Relaxed structures from a DFT study of these cases:
- a 2-atom Cu cluster on bare bixbyite In2O3(111)
- a single Cu adatom on bare bixbyite In2O3(111)
- a 3-atom Cu cluster on bare bixbyite In2O3(111)
- a 4-atom Cu cluster on bare bixbyite In2O3(111)
- a 5-atom Cu cluster on bare bixbyite In2O3(111)
- a 6-atom Cu cluster on bare bixbyite In2O3(111)

They can include metastable forms and reference structures, such as a clean host or a free molecule. Learned potentials proposed many of the starting structures, and made any amorphous part.

A slab (Cu2In48O72), relaxed in r2SCAN+rVV10 with the first 40 atoms held:
122
Lattice="14.3236 0 0 -7.1618 12.4046 0 0 0 26.4" pbc="T T F"
O -0.072 6.263 2
O 1.769 9.211 2
O -1.705 9.331 2
O 3.417 6.01 2.369
O -3.668 6.436 2.369
O 0.243 12.359 2.369
O 10.505 0.03 2.508
O 8.788 2.981 2.468
O 1.933 3.287 2.508
O 5.347 3.3 2.468
O 7.343 6.12 2.468
O 9.04 9.083 2.508
In -0.002 8.268 2.784
In 6.966 1.944 2.857
In 9.152 5.06 2.857
In 5.36 5.396 2.857
In -1.804 5.543 2.966
In 3.259 8.071 2.966
In -1.462 11.191 2.966
In 10.611 2.016 3.105
In 3.6 2.203 3.105
In 1.517 5.307 3.093
In 7.267 8.181 3.105
In -3.327 8.433 3.093
In 1.802 11.065 3.093
In 0.326 2.225 3.333
In -5.4 11.005 3.333
In 5.067 11.574 3.333
O 1.904 0.682 3.372
O 12.776 1.308 3.372
O 6.798 10.41 3.372
O 5.116 0.781 3.595
O 11.084 4.04 3.595
O 5.277 7.579 3.595
O -0.347 4.232 3.854
O 3.665 9.989 3.854
O -3.326 10.585 3.854
O 1.596 7.308 4.069
O -1.633 7.364 4.069
O 0.03 10.133 4.069
O 7.229 2.193 4.951
O 5.444 5.043 4.953
O 8.803 5.149 4.954
O 10.524 1.809 5.23
O 3.476 2.388 5.228
O 7.482 8.2 5.238
O 1.93 4.871 5.36
O -3.921 8.299 5.37
O 1.982 11.64 5.362
O 0.307 1.995 5.461
O -5.595 11.143 5.476
O 5.308 11.661 5.48
In 5.359 1.292 5.744
In 2.048 0.836 5.802
In 12.587 1.355 5.814
In 10.531 3.988 5.754
In 5.598 7.125 5.752
In 6.882 10.209 5.888
In -0.006 4.138 5.968
In 7.157 4.123 5.957
In -3.587 10.337 5.974
In 3.586 10.335 5.972
In 1.731 6.907 6.123
In -2.057 7.447 6.121
In 0.306 10.454 6.117
In 8.726 1.139 6.186
In 3.787 4.284 6.189
In 8.962 6.969 6.182
O -0.325 6.279 6.472
O 1.882 8.999 6.477
O -1.581 9.545 6.49
O -1.938 3.389 6.584
O 5.203 9.038 6.615
O -3.245 12.385 6.57
O 6.836 0.068 6.711
O 10.841 5.881 6.718
O 3.805 6.467 6.715
O 5.516 3.103 6.984
O 8.869 3.212 6.984
O 7.079 6.041 6.976
O 1.633 0.919 7.851
O 12.736 0.939 7.864
O 7.228 10.441 7.985
O 0.328 4.042 8.082
O -3.846 10.14 8.11
O 3.497 10.677 8.094
O 9.062 0.681 8.34
O 3.22 4.235 8.322
O 9.139 7.451 8.324
O 1.531 6.955 8.544
In -0.346 6.047 8.605
O -1.932 7.594 8.558
In 2.072 9.092 8.612
In -1.772 9.676 8.625
O 0.352 10.265 8.566
In 7.077 0.081 8.838
In -1.527 2.97 8.842
In 3.71 6.25 8.845
In -3.772 12.318 8.795
In 10.705 6.077 8.85
In 5.334 9.584 8.851
In 11.078 0.181 8.978
In 1.791 2.743 8.971
In 0.007 0.023 9.133
In 8.979 2.846 9.082
In 5.18 3.194 9.084
In 7.344 6.204 9.07
In 8.742 9.423 9.082
O -1.948 4.987 9.439
O -1.865 11.607 9.444
O 6.995 2.133 9.474
O 8.99 4.93 9.481
O 5.503 5.236 9.499
O 3.769 8.236 9.463
O 3.665 1.871 9.583
O 10.92 2.233 9.58
O 6.687 8.106 9.645
O 0.057 2.02 9.933
O 5.425 11.44 9.936
O -5.366 11.629 10.042
Cu 7.647 8.545 11.233
Cu -5.348 10.384 11.452

A slab (Cu2In48O72), relaxed in r2SCAN+rVV10 with the first 40 atoms held:
122
Lattice="14.3236 0 0 -7.1618 12.4046 0 0 0 26.4" pbc="T T F"
O -0.072 6.263 2
O 1.769 9.211 2
O -1.705 9.331 2
O 3.417 6.01 2.369
O -3.668 6.436 2.369
O 0.243 12.359 2.369
O 10.505 0.03 2.508
O 8.788 2.981 2.468
O 1.933 3.287 2.508
O 5.347 3.3 2.468
O 7.343 6.12 2.468
O 9.04 9.083 2.508
In -0.002 8.268 2.784
In 6.966 1.944 2.857
In 9.152 5.06 2.857
In 5.36 5.396 2.857
In -1.804 5.543 2.966
In 3.259 8.071 2.966
In -1.462 11.191 2.966
In 10.611 2.016 3.105
In 3.6 2.203 3.105
In 1.517 5.307 3.093
In 7.267 8.181 3.105
In -3.327 8.433 3.093
In 1.802 11.065 3.093
In 0.326 2.225 3.333
In -5.4 11.005 3.333
In 5.067 11.574 3.333
O 1.904 0.682 3.372
O 12.776 1.308 3.372
O 6.798 10.41 3.372
O 5.116 0.781 3.595
O 11.084 4.04 3.595
O 5.277 7.579 3.595
O -0.347 4.232 3.854
O 3.665 9.989 3.854
O -3.326 10.585 3.854
O 1.596 7.308 4.069
O -1.633 7.364 4.069
O 0.03 10.133 4.069
O 7.225 2.192 4.954
O 5.45 5.062 4.962
O 8.8 5.156 4.955
O 10.51 1.801 5.229
O 3.469 2.38 5.237
O 7.49 8.209 5.231
O 1.938 4.868 5.346
O -3.903 8.302 5.37
O 1.977 11.619 5.381
O 0.304 1.983 5.463
O -5.596 11.156 5.476
O 5.276 11.677 5.471
In 10.513 3.986 5.745
In 5.347 1.283 5.755
In 12.579 1.354 5.818
In 5.598 7.131 5.761
In 6.856 10.224 5.829
In 2.031 0.841 5.873
In -0.002 4.138 5.961
In 7.163 4.133 5.972
In -3.583 10.341 5.98
In 3.578 10.323 5.984
In 1.76 6.901 6.087
In -2.031 7.439 6.13
In 0.309 10.437 6.13
In 8.711 1.131 6.189
In 3.805 4.28 6.173
In 8.973 6.986 6.178
O -1.953 3.395 6.547
O 1.873 8.957 6.539
O -1.57 9.53 6.493
O -0.258 6.307 6.561
O 5.191 9.037 6.578
O -3.273 12.388 6.604
O 6.821 0.051 6.708
O 10.854 5.884 6.693
O 3.784 6.477 6.741
O 5.542 3.101 6.976
O 8.868 3.215 6.984
O 7.096 6.076 6.983
O 1.601 0.98 7.944
O 12.748 0.966 7.886
O 7.138 10.56 7.879
O 0.302 3.972 8.039
O -3.837 10.096 8.106
O 3.499 10.682 8.105
O 9.043 0.675 8.333
O 3.296 4.233 8.274
O 9.194 7.5 8.328
O -1.926 7.567 8.582
In -1.763 9.652 8.632
O 0.366 10.258 8.585
In -0.369 5.992 8.695
In 2.108 9.099 8.672
In 7.058 0.071 8.842
In -1.581 2.961 8.784
In 10.688 6.074 8.825
In 3.766 6.239 8.888
O 1.54 6.966 8.928
In 5.38 9.621 8.859
In -3.828 12.259 8.869
In 11.059 0.191 8.983
In 1.863 2.82 9.012
In 8.63 9.498 8.985
In 8.954 2.87 9.086
In 5.206 3.203 9.078
In 7.362 6.339 9.086
In 0.005 0.018 9.178
O -2.025 4.933 9.419
O 3.871 8.247 9.428
O -1.878 11.579 9.446
O 6.993 2.128 9.487
O 8.957 4.969 9.468
O 5.572 5.271 9.493
O 3.704 1.84 9.564
O 10.884 2.236 9.576
O 6.939 8.33 9.591
O -5.459 11.369 9.95
O 5.403 11.479 9.951
O -0.029 2.064 10.073
Cu 1.463 5.674 10.482
Cu 0.542 3.63 11.018

A slab (Cu2In48O72, net moment 0.5 μB), relaxed in r2SCAN+rVV10 with the first 40 atoms held:
122
Lattice="14.3236 0 0 -7.1618 12.4046 0 0 0 26.4" pbc="T T F"
O -0.072 6.263 2
O 1.769 9.211 2
O -1.705 9.331 2
O 3.417 6.01 2.369
O -3.668 6.436 2.369
O 0.243 12.359 2.369
O 10.505 0.03 2.508
O 8.788 2.981 2.468
O 1.933 3.287 2.508
O 5.347 3.3 2.468
O 7.343 6.12 2.468
O 9.04 9.083 2.508
In -0.002 8.268 2.784
In 6.966 1.944 2.857
In 9.152 5.06 2.857
In 5.36 5.396 2.857
In -1.804 5.543 2.966
In 3.259 8.071 2.966
In -1.462 11.191 2.966
In 10.611 2.016 3.105
In 3.6 2.203 3.105
In 1.517 5.307 3.093
In 7.267 8.181 3.105
In -3.327 8.433 3.093
In 1.802 11.065 3.093
In 0.326 2.225 3.333
In -5.4 11.005 3.333
In 5.067 11.574 3.333
O 1.904 0.682 3.372
O 12.776 1.308 3.372
O 6.798 10.41 3.372
O 5.116 0.781 3.595
O 11.084 4.04 3.595
O 5.277 7.579 3.595
O -0.347 4.232 3.854
O 3.665 9.989 3.854
O -3.326 10.585 3.854
O 1.596 7.308 4.069
O -1.633 7.364 4.069
O 0.03 10.133 4.069
O 7.22 2.194 4.963
O 5.458 5.046 4.955
O 8.805 5.154 4.96
O 10.52 1.815 5.239
O 3.468 2.381 5.239
O 7.489 8.205 5.232
O 1.923 4.87 5.379
O -3.907 8.294 5.375
O 1.977 11.647 5.373
O 0.305 1.995 5.474
O -5.595 11.146 5.476
O 5.282 11.679 5.473
In 10.515 3.99 5.747
In 5.602 7.127 5.749
In 2.039 0.831 5.839
In 5.347 1.285 5.755
In 12.583 1.355 5.807
In 6.851 10.214 5.816
In -0.006 4.146 5.972
In 7.157 4.131 5.971
In -3.579 10.334 5.98
In 3.577 10.335 5.969
In 1.742 6.917 6.124
In -2.04 7.432 6.12
In 0.303 10.456 6.115
In 8.714 1.142 6.194
In 3.798 4.285 6.177
In 8.965 6.98 6.176
O -0.315 6.268 6.539
O 1.877 9.009 6.48
O -1.565 9.519 6.501
O -1.948 3.4 6.58
O 5.184 9.033 6.583
O -3.265 12.382 6.601
O 6.825 0.061 6.724
O 10.85 5.88 6.724
O 3.815 6.458 6.702
O 5.517 3.11 6.99
O 8.866 3.219 6.992
O 7.096 6.069 6.988
O 1.603 0.939 7.907
O 12.755 0.961 7.881
O 7.137 10.525 7.871
O 0.279 3.992 8.117
O -3.83 10.083 8.107
O 3.503 10.691 8.091
O 3.239 4.239 8.318
O 9.173 7.508 8.325
O 9.048 0.695 8.359
O 1.602 6.972 8.512
O -1.902 7.561 8.629
In 2.102 9.112 8.617
In -1.757 9.655 8.637
O 0.363 10.263 8.601
In -0.265 6.059 8.688
In -1.571 2.949 8.762
In 10.675 6.121 8.835
In 3.715 6.264 8.837
In 7.057 0.082 8.853
In 5.358 9.596 8.851
In -3.827 12.245 8.858
In 11.061 0.189 8.982
In 1.836 2.77 8.97
In 8.629 9.48 8.988
In 8.955 2.883 9.09
In 5.179 3.211 9.086
In 7.332 6.33 9.088
In 7.169 12.351 9.124
O 6.981 2.147 9.49
O -2.037 4.963 9.511
O 8.959 4.984 9.485
O 5.52 5.288 9.488
O 3.823 8.25 9.452
O -1.881 11.589 9.452
O 3.668 1.841 9.582
O 10.911 2.256 9.572
O 6.92 8.321 9.599
O -5.454 11.349 9.948
O 5.4 11.463 9.942
O 0.05 1.959 10.02
Cu -0.922 5.001 11.05
Cu 0.377 3.159 11.382

A slab (Cu2In48O72), relaxed in r2SCAN+rVV10 with the first 40 atoms held:
122
Lattice="14.3236 0 0 -7.1618 12.4046 0 0 0 26.4" pbc="T T F"
O -0.072 6.263 2
O 1.769 9.211 2
O -1.705 9.331 2
O 3.417 6.01 2.369
O -3.668 6.436 2.369
O 0.243 12.359 2.369
O 10.505 0.03 2.508
O 8.788 2.981 2.468
O 1.933 3.287 2.508
O 5.347 3.3 2.468
O 7.343 6.12 2.468
O 9.04 9.083 2.508
In -0.002 8.268 2.784
In 6.966 1.944 2.857
In 9.152 5.06 2.857
In 5.36 5.396 2.857
In -1.804 5.543 2.966
In 3.259 8.071 2.966
In -1.462 11.191 2.966
In 10.611 2.016 3.105
In 3.6 2.203 3.105
In 1.517 5.307 3.093
In 7.267 8.181 3.105
In -3.327 8.433 3.093
In 1.802 11.065 3.093
In 0.326 2.225 3.333
In -5.4 11.005 3.333
In 5.067 11.574 3.333
O 1.904 0.682 3.372
O 12.776 1.308 3.372
O 6.798 10.41 3.372
O 5.116 0.781 3.595
O 11.084 4.04 3.595
O 5.277 7.579 3.595
O -0.347 4.232 3.854
O 3.665 9.989 3.854
O -3.326 10.585 3.854
O 1.596 7.308 4.069
O -1.633 7.364 4.069
O 0.03 10.133 4.069
O 7.246 2.201 4.956
O 5.442 5.026 4.962
O 8.817 5.152 4.967
O 10.527 1.812 5.243
O 3.479 2.385 5.24
O 7.49 8.185 5.238
O 1.934 4.874 5.386
O -3.919 8.303 5.405
O 1.955 11.651 5.378
O 0.293 1.963 5.507
O -5.59 11.148 5.477
O 5.279 11.674 5.471
In 5.39 1.311 5.724
In 5.602 7.069 5.725
In 6.851 10.201 5.72
In 2.068 0.833 5.752
In 10.54 3.989 5.761
In 12.556 1.337 5.861
In -0.005 4.14 5.982
In 7.174 4.124 5.971
In -3.613 10.321 5.992
In 3.545 10.369 5.962
In 1.754 6.923 6.123
In -2.044 7.442 6.124
In 0.264 10.469 6.127
In 8.727 1.152 6.204
In 3.792 4.28 6.208
In 8.974 6.965 6.207
O -0.304 6.291 6.51
O 1.874 9.022 6.523
O 5.152 8.999 6.472
O -3.211 12.37 6.522
O -1.931 3.352 6.635
O -1.634 9.558 6.55
O 6.83 0.087 6.744
O 10.862 5.876 6.735
O 3.816 6.471 6.788
O 5.524 3.105 7.002
O 8.879 3.217 7.006
O 7.102 6.049 6.989
O 7.088 10.536 7.798
O 1.744 0.865 7.873
O 12.629 0.838 7.966
O 0.34 4.039 8.105
O 3.633 10.662 8.13
O 3.239 4.192 8.349
O -3.971 10.277 8.27
O 9.066 0.679 8.355
O 9.205 7.519 8.362
In -0.322 6.057 8.649
O 1.566 6.972 8.613
O -1.927 7.598 8.616
In 5.379 9.387 8.551
O 0.334 10.294 8.575
In 2.034 9.118 8.657
In -1.793 9.668 8.692
In -3.588 12.39 8.667
In 0.073 0.07 8.869
In 7.101 0.089 8.878
In -1.551 2.979 8.875
In 10.73 6.092 8.873
In 3.656 6.207 8.917
In 1.81 2.761 8.997
In 8.525 9.448 9.032
In 8.968 2.895 9.109
In 5.205 3.214 9.11
In 7.348 6.237 9.086
In 10.954 0.192 9.166
O 7.004 2.148 9.511
O -1.927 4.988 9.468
O 8.995 4.979 9.509
O 5.503 5.278 9.534
O 6.826 8.214 9.488
O -1.842 11.605 9.501
O 3.674 1.847 9.616
O 10.901 2.282 9.624
O 3.753 8.245 9.645
O 0.073 1.962 9.87
O -6.367 11.046 10.338
Cu 3.97 9.805 10.692
Cu 6.162 11.146 10.783
O 4.382 11.566 10.956

A slab (Cu2In48O72), relaxed in PBEsol with the first 40 atoms held:
122
Lattice="14.3236 0 0 -7.1618 12.4046 0 0 0 26.4" pbc="T T F"
O -0.072 6.263 2
O 1.769 9.211 2
O -1.705 9.331 2
O 3.417 6.01 2.369
O -3.668 6.436 2.369
O 0.243 12.359 2.369
O 10.505 0.03 2.508
O 8.788 2.981 2.468
O 1.933 3.287 2.508
O 5.347 3.3 2.468
O 7.343 6.12 2.468
O 9.04 9.083 2.508
In -0.002 8.268 2.784
In 6.966 1.944 2.857
In 9.152 5.06 2.857
In 5.36 5.396 2.857
In -1.804 5.543 2.966
In 3.259 8.071 2.966
In -1.462 11.191 2.966
In 10.611 2.016 3.105
In 3.6 2.203 3.105
In 1.517 5.307 3.093
In 7.267 8.181 3.105
In -3.327 8.433 3.093
In 1.802 11.065 3.093
In 0.326 2.225 3.333
In -5.4 11.005 3.333
In 5.067 11.574 3.333
O 1.904 0.682 3.372
O 12.776 1.308 3.372
O 6.798 10.41 3.372
O 5.116 0.781 3.595
O 11.084 4.04 3.595
O 5.277 7.579 3.595
O -0.347 4.232 3.854
O 3.665 9.989 3.854
O -3.326 10.585 3.854
O 1.596 7.308 4.069
O -1.633 7.364 4.069
O 0.03 10.133 4.069
O 7.221 2.189 4.965
O 5.446 5.067 4.975
O 8.803 5.155 4.966
O 10.509 1.804 5.237
O 3.473 2.379 5.244
O 7.487 8.206 5.238
O 1.938 4.867 5.36
O -3.901 8.302 5.385
O 1.976 11.613 5.398
O 0.302 1.985 5.472
O -5.595 11.158 5.483
O 5.276 11.675 5.479
In 5.348 1.283 5.764
In 12.577 1.353 5.835
In 10.511 3.985 5.753
In 5.598 7.13 5.771
In 6.858 10.222 5.843
In 2.031 0.844 5.89
In -0.001 4.138 5.977
In 7.163 4.132 5.985
In -3.585 10.342 5.994
In 3.578 10.322 6
In 1.768 6.903 6.084
In -2.031 7.437 6.141
In 0.307 10.436 6.142
In 8.712 1.131 6.211
In 3.807 4.279 6.197
In 8.973 6.985 6.2
O -1.572 9.53 6.513
O -1.952 3.397 6.567
O -0.247 6.314 6.586
O 1.87 8.95 6.572
O 5.191 9.037 6.594
O -3.275 12.39 6.622
O 6.823 0.052 6.732
O 10.855 5.884 6.717
O 3.78 6.473 6.774
O 5.539 3.102 6.996
O 8.867 3.211 7.003
O 7.098 6.077 7.003
O 12.748 0.972 7.915
O 7.136 10.552 7.905
O 1.603 0.982 7.974
O 0.296 3.975 8.07
O -3.838 10.105 8.132
O 3.505 10.678 8.134
O 3.303 4.232 8.312
O 9.042 0.682 8.368
O 9.188 7.494 8.363
O -1.929 7.565 8.609
O 0.362 10.26 8.617
In -0.374 6 8.72
In 2.105 9.099 8.709
In -1.763 9.652 8.656
In -1.588 2.968 8.816
In 7.053 0.071 8.871
In 10.687 6.067 8.854
In 3.772 6.241 8.928
In 5.38 9.618 8.891
In -3.826 12.261 8.902
In 11.061 0.193 9.018
In 1.864 2.821 9.047
In 8.629 9.496 9.02
In 8.952 2.869 9.113
In 5.209 3.199 9.107
In 7.363 6.336 9.114
O 1.524 6.969 9.062
In 0.004 0.011 9.205
O 6.992 2.124 9.537
O -2.018 4.941 9.482
O 8.96 4.967 9.517
O 5.573 5.27 9.546
O 3.868 8.248 9.475
O -1.878 11.574 9.497
O 3.7 1.843 9.622
O 10.883 2.235 9.63
O 6.942 8.329 9.645
O -5.459 11.368 9.991
O 5.403 11.478 9.992
O -0.034 2.063 10.113
Cu 1.47 5.63 10.494
Cu 0.529 3.596 11.066

A slab (Cu2In48O72), relaxed in rev-vdW-DF2 with the first 40 atoms held:
122
Lattice="14.3236 0 0 -7.1618 12.4046 0 0 0 26.4" pbc="T T F"
O -0.072 6.263 2
O 1.769 9.211 2
O -1.705 9.331 2
O 3.417 6.01 2.369
O -3.668 6.436 2.369
O 0.243 12.359 2.369
O 10.505 0.03 2.508
O 8.788 2.981 2.468
O 1.933 3.287 2.508
O 5.347 3.3 2.468
O 7.343 6.12 2.468
O 9.04 9.083 2.508
In -0.002 8.268 2.784
In 6.966 1.944 2.857
In 9.152 5.06 2.857
In 5.36 5.396 2.857
In -1.804 5.543 2.966
In 3.259 8.071 2.966
In -1.462 11.191 2.966
In 10.611 2.016 3.105
In 3.6 2.203 3.105
In 1.517 5.307 3.093
In 7.267 8.181 3.105
In -3.327 8.433 3.093
In 1.802 11.065 3.093
In 0.326 2.225 3.333
In -5.4 11.005 3.333
In 5.067 11.574 3.333
O 1.904 0.682 3.372
O 12.776 1.308 3.372
O 6.798 10.41 3.372
O 5.116 0.781 3.595
O 11.084 4.04 3.595
O 5.277 7.579 3.595
O -0.347 4.232 3.854
O 3.665 9.989 3.854
O -3.326 10.585 3.854
O 1.596 7.308 4.069
O -1.633 7.364 4.069
O 0.03 10.133 4.069
O 7.228 2.188 4.987
O 5.441 5.061 4.997
O 8.801 5.162 4.988
O 10.511 1.807 5.258
O 3.473 2.378 5.264
O 7.487 8.205 5.259
O 1.937 4.865 5.381
O -3.903 8.304 5.409
O 1.978 11.615 5.422
O 0.298 1.985 5.498
O -5.594 11.163 5.509
O 5.28 11.669 5.504
In 5.354 1.277 5.793
In 10.515 3.994 5.782
In 5.59 7.126 5.801
In 2.027 0.852 5.949
In 12.574 1.343 5.893
In 6.868 10.222 5.903
In -0.002 4.139 6.011
In 7.163 4.132 6.032
In -3.582 10.347 6.027
In 3.579 10.318 6.034
In 1.772 6.913 6.094
In 3.801 4.27 6.245
In 8.968 6.992 6.248
In -2.026 7.431 6.155
In 0.298 10.436 6.157
In 8.721 1.134 6.258
O -1.953 3.4 6.619
O -0.242 6.322 6.634
O 1.857 8.953 6.632
O 5.19 9.029 6.644
O -1.569 9.522 6.571
O -3.268 12.394 6.673
O 6.825 0.047 6.793
O 10.861 5.888 6.778
O 3.771 6.475 6.831
O 5.542 3.092 7.063
O 8.875 3.221 7.069
O 7.086 6.076 7.069
O 1.602 0.982 8.043
O 12.739 0.964 7.985
O 7.144 10.549 7.979
O 0.298 3.982 8.129
O -3.842 10.112 8.182
O 3.511 10.675 8.185
O 9.052 0.683 8.42
O 3.288 4.226 8.366
O 9.187 7.501 8.415
O -1.928 7.565 8.704
In -1.768 9.648 8.743
O 0.359 10.261 8.713
In -0.359 6.008 8.792
In 2.098 9.103 8.796
In -1.591 2.968 8.894
In 10.696 6.08 8.937
In 7.064 0.062 8.954
In 3.748 6.233 9.007
In 5.382 9.612 8.974
In -3.826 12.266 8.988
In 11.052 0.182 9.115
In 1.848 2.831 9.137
In 8.642 9.492 9.119
In 8.959 2.875 9.2
In 5.207 3.191 9.192
In 7.353 6.337 9.2
O 1.517 6.964 9.193
In 0.003 0.009 9.303
O 6.998 2.12 9.63
O -2.007 4.941 9.572
O 8.962 4.976 9.609
O 5.56 5.266 9.635
O 3.867 8.245 9.566
O -1.883 11.579 9.594
O 3.687 1.848 9.738
O 10.888 2.232 9.745
O 6.944 8.331 9.762
O -5.453 11.368 10.106
O 5.399 11.468 10.104
O -0.033 2.066 10.206
Cu 1.451 5.649 10.705
Cu 0.556 3.552 11.271

A slab (Cu3In48O72), relaxed in r2SCAN+rVV10 with the first 40 atoms held:
123
Lattice="14.3236 0 0 -7.1618 12.4046 0 0 0 26.4" pbc="T T F"
O -0.072 6.263 2
O 1.769 9.211 2
O -1.705 9.331 2
O 3.417 6.01 2.369
O -3.668 6.436 2.369
O 0.243 12.359 2.369
O 10.505 0.03 2.508
O 8.788 2.981 2.468
O 1.933 3.287 2.508
O 5.347 3.3 2.468
O 7.343 6.12 2.468
O 9.04 9.083 2.508
In -0.002 8.268 2.784
In 6.966 1.944 2.857
In 9.152 5.06 2.857
In 5.36 5.396 2.857
In -1.804 5.543 2.966
In 3.259 8.071 2.966
In -1.462 11.191 2.966
In 10.611 2.016 3.105
In 3.6 2.203 3.105
In 1.517 5.307 3.093
In 7.267 8.181 3.105
In -3.327 8.433 3.093
In 1.802 11.065 3.093
In 0.326 2.225 3.333
In -5.4 11.005 3.333
In 5.067 11.574 3.333
O 1.904 0.682 3.372
O 12.776 1.308 3.372
O 6.798 10.41 3.372
O 5.116 0.781 3.595
O 11.084 4.04 3.595
O 5.277 7.579 3.595
O -0.347 4.232 3.854
O 3.665 9.989 3.854
O -3.326 10.585 3.854
O 1.596 7.308 4.069
O -1.633 7.364 4.069
O 0.03 10.133 4.069
O 7.222 2.197 4.954
O 5.45 5.051 4.961
O 8.812 5.158 4.961
O 10.523 1.813 5.241
O 3.474 2.384 5.237
O 7.483 8.208 5.251
O 1.929 4.869 5.38
O -3.916 8.297 5.385
O 1.979 11.642 5.379
O 0.306 1.989 5.477
O -5.601 11.137 5.492
O 5.296 11.668 5.486
In 5.356 1.294 5.743
In 5.598 7.12 5.749
In 2.051 0.832 5.8
In 12.581 1.36 5.814
In 10.531 3.993 5.757
In 6.864 10.216 5.848
In -0.004 4.141 5.975
In 7.16 4.129 5.956
In -3.579 10.329 5.974
In 3.572 10.338 5.967
In 1.74 6.913 6.115
In -2.047 7.437 6.116
In 0.299 10.455 6.115
In 8.71 1.148 6.175
In 3.792 4.283 6.191
In 8.97 6.975 6.192
O -0.31 6.285 6.5
O 1.881 9.001 6.502
O -1.576 9.531 6.503
O -1.935 3.39 6.598
O 5.192 9.038 6.602
O -3.246 12.374 6.571
O 6.825 0.063 6.713
O 10.845 5.887 6.734
O 3.805 6.469 6.726
O 5.516 3.112 6.987
O 8.864 3.221 6.987
O 7.102 6.056 6.98
O 1.645 0.901 7.861
O 12.716 0.924 7.877
O 7.131 10.504 7.982
O 0.337 4.035 8.103
O -3.855 10.11 8.119
O 3.517 10.691 8.112
O 9.033 0.695 8.331
O 3.231 4.225 8.34
O 9.172 7.481 8.382
In -0.324 6.046 8.637
O 1.551 6.957 8.606
O -1.916 7.586 8.611
In 2.07 9.094 8.638
In -1.762 9.661 8.638
O 0.359 10.273 8.598
In 7.056 0.085 8.843
In 5.306 9.577 8.793
In -3.756 12.297 8.782
In -1.528 2.976 8.85
In 10.733 6.076 8.863
In 3.699 6.247 8.855
In 11.012 0.229 8.951
In 1.802 2.74 8.977
In 8.67 9.45 9.035
In 0.012 0.047 9.064
In 8.955 2.865 9.082
In 5.169 3.199 9.087
In 7.362 6.189 9.067
O 6.979 2.141 9.493
O 9.007 4.944 9.505
O -1.93 4.98 9.461
O 5.513 5.26 9.509
O 3.803 8.247 9.466
O -1.874 11.591 9.452
O 3.658 1.846 9.591
O 10.904 2.259 9.577
O 6.811 8.158 9.566
O 0.063 1.988 9.933
O -5.367 11.473 9.967
O 5.335 11.511 10.011
Cu 7.058 8.857 11.308
Cu -5.982 10.738 11.581
Cu 6.047 10.895 11.63

A slab (Cu3In48O72), relaxed in r2SCAN+rVV10 with the first 40 atoms held:
123
Lattice="14.3236 0 0 -7.1618 12.4046 0 0 0 26.4" pbc="T T F"
O -0.072 6.263 2
O 1.769 9.211 2
O -1.705 9.331 2
O 3.417 6.01 2.369
O -3.668 6.436 2.369
O 0.243 12.359 2.369
O 10.505 0.03 2.508
O 8.788 2.981 2.468
O 1.933 3.287 2.508
O 5.347 3.3 2.468
O 7.343 6.12 2.468
O 9.04 9.083 2.508
In -0.002 8.268 2.784
In 6.966 1.944 2.857
In 9.152 5.06 2.857
In 5.36 5.396 2.857
In -1.804 5.543 2.966
In 3.259 8.071 2.966
In -1.462 11.191 2.966
In 10.611 2.016 3.105
In 3.6 2.203 3.105
In 1.517 5.307 3.093
In 7.267 8.181 3.105
In -3.327 8.433 3.093
In 1.802 11.065 3.093
In 0.326 2.225 3.333
In -5.4 11.005 3.333
In 5.067 11.574 3.333
O 1.904 0.682 3.372
O 12.776 1.308 3.372
O 6.798 10.41 3.372
O 5.116 0.781 3.595
O 11.084 4.04 3.595
O 5.277 7.579 3.595
O -0.347 4.232 3.854
O 3.665 9.989 3.854
O -3.326 10.585 3.854
O 1.596 7.308 4.069
O -1.633 7.364 4.069
O 0.03 10.133 4.069
O 7.219 2.2 4.96
O 5.455 5.049 4.96
O 8.805 5.152 4.96
O 10.524 1.809 5.243
O 3.465 2.381 5.242
O 7.489 8.209 5.243
O 1.931 4.867 5.374
O -3.914 8.294 5.374
O 1.976 11.643 5.375
O 0.306 1.985 5.484
O -5.598 11.143 5.483
O 5.286 11.677 5.483
In 5.349 1.293 5.748
In 10.524 3.987 5.747
In 5.603 7.121 5.749
In 2.042 0.827 5.818
In 12.582 1.355 5.817
In 6.854 10.218 5.817
In -0.003 4.142 5.967
In 7.159 4.134 5.973
In -3.576 10.332 5.967
In 3.571 10.331 5.967
In 1.741 6.912 6.116
In -2.048 7.437 6.116
In 0.301 10.456 6.116
In 8.706 1.147 6.179
In 3.799 4.287 6.179
In 8.972 6.967 6.179
O -0.311 6.275 6.497
O 1.877 8.998 6.497
O -1.575 9.533 6.495
O -1.939 3.385 6.593
O 5.195 9.034 6.593
O -3.264 12.387 6.594
O 6.815 0.062 6.716
O 10.856 5.872 6.718
O 3.805 6.467 6.718
O 5.516 3.111 6.991
O 8.866 3.221 6.991
O 7.096 6.068 6.992
O 1.609 0.891 7.917
O 12.742 0.949 7.916
O 7.126 10.561 7.916
O 0.329 4.013 8.097
O -3.853 10.108 8.097
O 3.517 10.684 8.096
O 9.029 0.697 8.334
O 3.249 4.23 8.332
O 9.2 7.472 8.334
In -0.325 6.052 8.632
O 1.552 6.952 8.591
O -1.917 7.581 8.591
In 2.078 9.098 8.633
In -1.76 9.657 8.63
O 0.359 10.273 8.589
In 7.05 0.083 8.846
In -1.573 3.005 8.809
In 10.721 6.066 8.847
In 3.704 6.252 8.849
In 5.34 9.54 8.809
In -3.777 12.26 8.809
In 11.009 0.206 8.949
In 8.636 9.431 8.948
In 1.832 2.764 8.95
In 8.943 2.883 9.091
In 5.182 3.213 9.091
In 7.349 6.305 9.092
In 7.159 12.403 9.067
O 6.974 2.139 9.5
O -1.933 4.988 9.462
O 8.977 4.971 9.499
O 5.524 5.29 9.501
O 3.802 8.24 9.464
O -1.88 11.58 9.461
O 3.657 1.837 9.582
O 10.897 2.25 9.578
O 6.922 8.315 9.58
O 0.064 2.095 9.99
O -5.384 11.295 9.99
O 5.31 11.416 9.99
Cu -0.005 1.325 11.719
Cu -6.009 11.736 11.723
Cu 6.01 11.73 11.723
